Relaxed structures from a DFT study of HfI4 adsorbed on Mo(110), with half a layer of O in threefold hollows (2×1)

They can include metastable forms and reference structures, such as a clean host or a free molecule. Learned potentials proposed many of the starting structures, and made any amorphous part.

A slab (HfI4Mo64O8), relaxed in r2SCAN+rVV10 with the first 32 atoms held:
77
Lattice="10.8912 0 0 -3.6304 10.2683 0 0 0 29" pbc="T T F"
Mo 0.908 1.284 5
Mo 3.63 1.284 5
Mo 6.353 1.284 5
Mo 9.076 1.284 5
Mo 0 3.851 5
Mo 2.723 3.851 5
Mo 5.446 3.851 5
Mo 8.168 3.851 5
Mo -0.908 6.418 5
Mo 1.815 6.418 5
Mo 4.538 6.418 5
Mo 7.261 6.418 5
Mo -1.815 8.985 5
Mo 0.908 8.985 5
Mo 3.63 8.985 5
Mo 6.353 8.985 5
Mo 0 0 7.223
Mo 2.723 0 7.223
Mo 5.446 0 7.223
Mo 8.168 0 7.223
Mo -0.908 2.567 7.223
Mo 1.815 2.567 7.223
Mo 4.538 2.567 7.223
Mo 7.261 2.567 7.223
Mo -1.815 5.134 7.223
Mo 0.908 5.134 7.223
Mo 3.63 5.134 7.223
Mo 6.353 5.134 7.223
Mo -2.723 7.701 7.223
Mo 0 7.701 7.223
Mo 2.723 7.701 7.223
Mo 5.446 7.701 7.223
Mo 3.628 1.283 9.448
Mo 9.07 1.292 9.418
Mo 2.716 3.865 9.433
Mo 8.174 3.867 9.423
Mo 1.805 6.436 9.426
Mo 7.243 6.433 9.404
Mo 6.331 8.997 9.41
Mo 0.895 1.291 9.478
Mo 6.343 1.304 9.49
Mo 0.003 3.857 9.476
Mo 5.439 3.868 9.471
Mo -0.907 6.428 9.479
Mo 4.522 6.43 9.479
Mo -1.821 8.992 9.476
Mo 0.899 9.007 9.453
Mo 3.608 9.005 9.496
Mo 10.739 0.079 11.611
Mo 7.292 2.537 11.593
Mo 6.346 5.109 11.636
Mo 8.951 5.226 11.63
Mo 8.043 7.741 11.611
Mo 2.617 7.753 11.638
Mo 1.814 2.529 11.668
Mo 4.415 2.607 11.672
Mo 9.862 2.606 11.727
Mo 0.912 5.114 11.655
Mo 3.502 5.204 11.669
Mo 0.008 7.66 11.679
Mo 5.462 7.66 11.677
Mo -0.941 10.212 11.701
Mo 4.558 10.217 11.682
Mo 5.264 0.07 11.785
O 1.261 0.872 12.805
O 0.474 3.518 12.795
O -0.484 6.048 12.8
O 4.996 6.066 12.803
O -1.492 8.553 12.792
O 4.035 8.585 12.805
O 6.025 3.505 12.914
O 6.955 0.906 12.995
Hf 5.98 2.062 14.324
I 3.275 3.349 14.261
I 8.816 3.102 14.396
I 0.881 9.851 14.526
I 6.064 2.382 17.052

A slab (HfI4Mo64O8), relaxed in r2SCAN+rVV10 with the first 32 atoms held:
77
Lattice="10.8912 0 0 -3.6304 10.2683 0 0 0 29" pbc="T T F"
Mo 0.908 1.284 5
Mo 3.63 1.284 5
Mo 6.353 1.284 5
Mo 9.076 1.284 5
Mo 0 3.851 5
Mo 2.723 3.851 5
Mo 5.446 3.851 5
Mo 8.168 3.851 5
Mo -0.908 6.418 5
Mo 1.815 6.418 5
Mo 4.538 6.418 5
Mo 7.261 6.418 5
Mo -1.815 8.985 5
Mo 0.908 8.985 5
Mo 3.63 8.985 5
Mo 6.353 8.985 5
Mo 0 0 7.223
Mo 2.723 0 7.223
Mo 5.446 0 7.223
Mo 8.168 0 7.223
Mo -0.908 2.567 7.223
Mo 1.815 2.567 7.223
Mo 4.538 2.567 7.223
Mo 7.261 2.567 7.223
Mo -1.815 5.134 7.223
Mo 0.908 5.134 7.223
Mo 3.63 5.134 7.223
Mo 6.353 5.134 7.223
Mo -2.723 7.701 7.223
Mo 0 7.701 7.223
Mo 2.723 7.701 7.223
Mo 5.446 7.701 7.223
Mo 9.054 1.296 9.41
Mo 2.72 3.85 9.448
Mo 8.162 3.858 9.418
Mo 1.808 6.432 9.433
Mo 7.266 6.435 9.423
Mo 0.897 9.003 9.425
Mo 6.336 9 9.404
Mo 0.901 1.29 9.476
Mo 3.622 1.306 9.453
Mo 6.331 1.304 9.496
Mo -0.012 3.857 9.478
Mo 5.436 3.871 9.489
Mo -0.905 6.424 9.476
Mo 4.531 6.436 9.471
Mo -1.815 8.995 9.48
Mo 3.614 8.998 9.478
Mo 10.766 0.04 11.61
Mo 5.34 0.051 11.638
Mo 9.831 2.647 11.611
Mo 6.383 5.103 11.591
Mo 5.438 7.677 11.635
Mo 8.043 7.793 11.633
Mo 1.782 2.511 11.702
Mo 7.28 2.516 11.682
Mo 0.906 5.096 11.668
Mo 3.508 5.172 11.672
Mo 8.955 5.173 11.726
Mo 0.004 7.681 11.655
Mo 2.593 7.771 11.67
Mo -0.9 10.227 11.679
Mo 4.554 10.228 11.677
Mo 4.356 2.64 11.785
O 1.23 0.851 12.791
O 6.756 0.884 12.805
O 0.353 3.439 12.805
O -0.433 6.084 12.794
O -1.391 8.616 12.8
O 4.09 8.635 12.803
O 5.117 6.074 12.912
O 6.049 3.472 12.999
Hf 5.072 4.631 14.322
I 2.367 5.926 14.258
I 7.907 5.685 14.391
I 3.591 2.159 14.524
I 5.159 4.949 17.05

A slab (HfI4Mo64O8), relaxed in rev-vdW-DF2 with the first 32 atoms held:
77
Lattice="10.9054 0 0 -3.6351 10.2817 0 0 0 29.0377" pbc="T T F"
Mo 0.909 1.286 5.007
Mo 3.635 1.286 5.007
Mo 6.361 1.286 5.007
Mo 9.088 1.286 5.007
Mo 0 3.856 5.007
Mo 2.727 3.856 5.007
Mo 5.453 3.856 5.007
Mo 8.179 3.856 5.007
Mo -0.909 6.426 5.007
Mo 1.817 6.426 5.007
Mo 4.544 6.426 5.007
Mo 7.27 6.426 5.007
Mo -1.817 8.997 5.007
Mo 0.909 8.997 5.007
Mo 3.635 8.997 5.007
Mo 6.361 8.997 5.007
Mo 0 0 7.232
Mo 2.727 0 7.232
Mo 5.453 0 7.232
Mo 8.179 0 7.232
Mo -0.909 2.57 7.232
Mo 1.817 2.57 7.232
Mo 4.544 2.57 7.232
Mo 7.27 2.57 7.232
Mo -1.817 5.141 7.232
Mo 0.909 5.141 7.232
Mo 3.635 5.141 7.232
Mo 6.361 5.141 7.232
Mo -2.727 7.711 7.232
Mo 0 7.711 7.232
Mo 2.727 7.711 7.232
Mo 5.453 7.711 7.232
Mo 9.079 1.294 9.429
Mo 2.718 3.871 9.445
Mo 8.182 3.873 9.434
Mo 1.806 6.444 9.437
Mo 7.252 6.443 9.416
Mo 6.337 9.011 9.422
Mo 0.897 1.293 9.491
Mo 3.632 1.284 9.461
Mo 6.348 1.302 9.5
Mo 0.002 3.86 9.488
Mo 5.443 3.871 9.48
Mo -0.909 6.436 9.492
Mo 4.527 6.438 9.49
Mo -1.825 9.003 9.489
Mo 0.899 9.018 9.464
Mo 3.612 9.017 9.507
Mo 10.752 0.085 11.631
Mo 7.29 2.543 11.603
Mo 6.349 5.123 11.644
Mo 8.963 5.24 11.646
Mo 8.051 7.764 11.626
Mo 1.811 2.536 11.682
Mo 4.425 2.612 11.686
Mo 9.87 2.618 11.739
Mo 0.907 5.123 11.667
Mo 3.504 5.214 11.686
Mo 0.001 7.675 11.693
Mo 5.461 7.678 11.686
Mo 2.617 7.768 11.652
Mo -0.948 10.23 11.713
Mo 4.556 10.236 11.695
Mo 5.271 0.072 11.803
O 1.268 0.877 12.833
O 0.475 3.522 12.821
O -0.481 6.057 12.827
O 5.008 6.08 12.826
O -1.486 8.566 12.82
O 4.044 8.599 12.83
O 6.037 3.527 12.934
O 6.964 0.908 13.018
I 3.278 3.366 14.275
Hf 5.994 2.08 14.354
I 8.837 3.099 14.419
I 0.869 9.89 14.547
I 6.07 2.425 17.084

A slab (HfI4Mo64O8), relaxed in vdW-DF2 with the first 32 atoms held:
77
Lattice="11.1831 0 0 -3.7277 10.5435 0 0 0 29.7772" pbc="T T F"
Mo 0.932 1.318 5.134
Mo 3.727 1.318 5.134
Mo 6.523 1.318 5.134
Mo 9.319 1.318 5.134
Mo 0 3.954 5.134
Mo 2.796 3.954 5.134
Mo 5.592 3.954 5.134
Mo 8.387 3.954 5.134
Mo -0.932 6.59 5.134
Mo 1.864 6.59 5.134
Mo 4.66 6.59 5.134
Mo 7.456 6.59 5.134
Mo -1.864 9.226 5.134
Mo 0.932 9.226 5.134
Mo 3.727 9.226 5.134
Mo 6.523 9.226 5.134
Mo 0 0 7.417
Mo 2.796 0 7.417
Mo 5.592 0 7.417
Mo 8.387 0 7.417
Mo -0.932 2.636 7.417
Mo 1.864 2.636 7.417
Mo 4.66 2.636 7.417
Mo 7.456 2.636 7.417
Mo -1.864 5.272 7.417
Mo 0.932 5.272 7.417
Mo 3.727 5.272 7.417
Mo 6.523 5.272 7.417
Mo -2.796 7.907 7.417
Mo 0 7.907 7.417
Mo 2.796 7.907 7.417
Mo 5.592 7.907 7.417
Mo 0.919 1.333 9.731
Mo 3.729 1.323 9.701
Mo 9.31 1.332 9.669
Mo 0.008 3.961 9.727
Mo 2.791 3.969 9.68
Mo 5.59 3.969 9.74
Mo 8.394 3.975 9.672
Mo -0.928 6.603 9.731
Mo 1.851 6.612 9.673
Mo 4.646 6.6 9.74
Mo 7.432 6.609 9.66
Mo -1.87 9.233 9.732
Mo 6.498 9.238 9.669
Mo 0.921 9.25 9.705
Mo 6.508 1.337 9.756
Mo 3.709 9.248 9.752
Mo 10.994 0.085 11.922
Mo 7.498 2.607 11.902
Mo 9.185 5.379 11.922
Mo 8.244 7.949 11.938
Mo 2.665 7.964 11.945
Mo 1.868 2.585 11.966
Mo 4.489 2.678 11.992
Mo 0.958 5.238 11.964
Mo 6.535 5.226 11.975
Mo 3.601 5.351 11.954
Mo 0.021 7.858 11.993
Mo 5.623 7.859 12.003
Mo -0.963 10.47 11.996
Mo 4.675 10.491 12.001
Mo 5.369 0.045 12.107
Mo 10.093 2.672 12.057
O 1.303 0.883 13.109
O 0.502 3.604 13.113
O -0.502 6.189 13.112
O 5.121 6.209 13.13
O -1.519 8.787 13.117
O 4.145 8.814 13.125
O 7.087 0.97 13.299
O 6.223 3.551 13.31
Hf 6.219 2.122 14.816
I 3.42 3.317 14.831
I 9.173 2.932 14.951
I 1.13 10.032 15.07
I 6.318 2.494 17.598
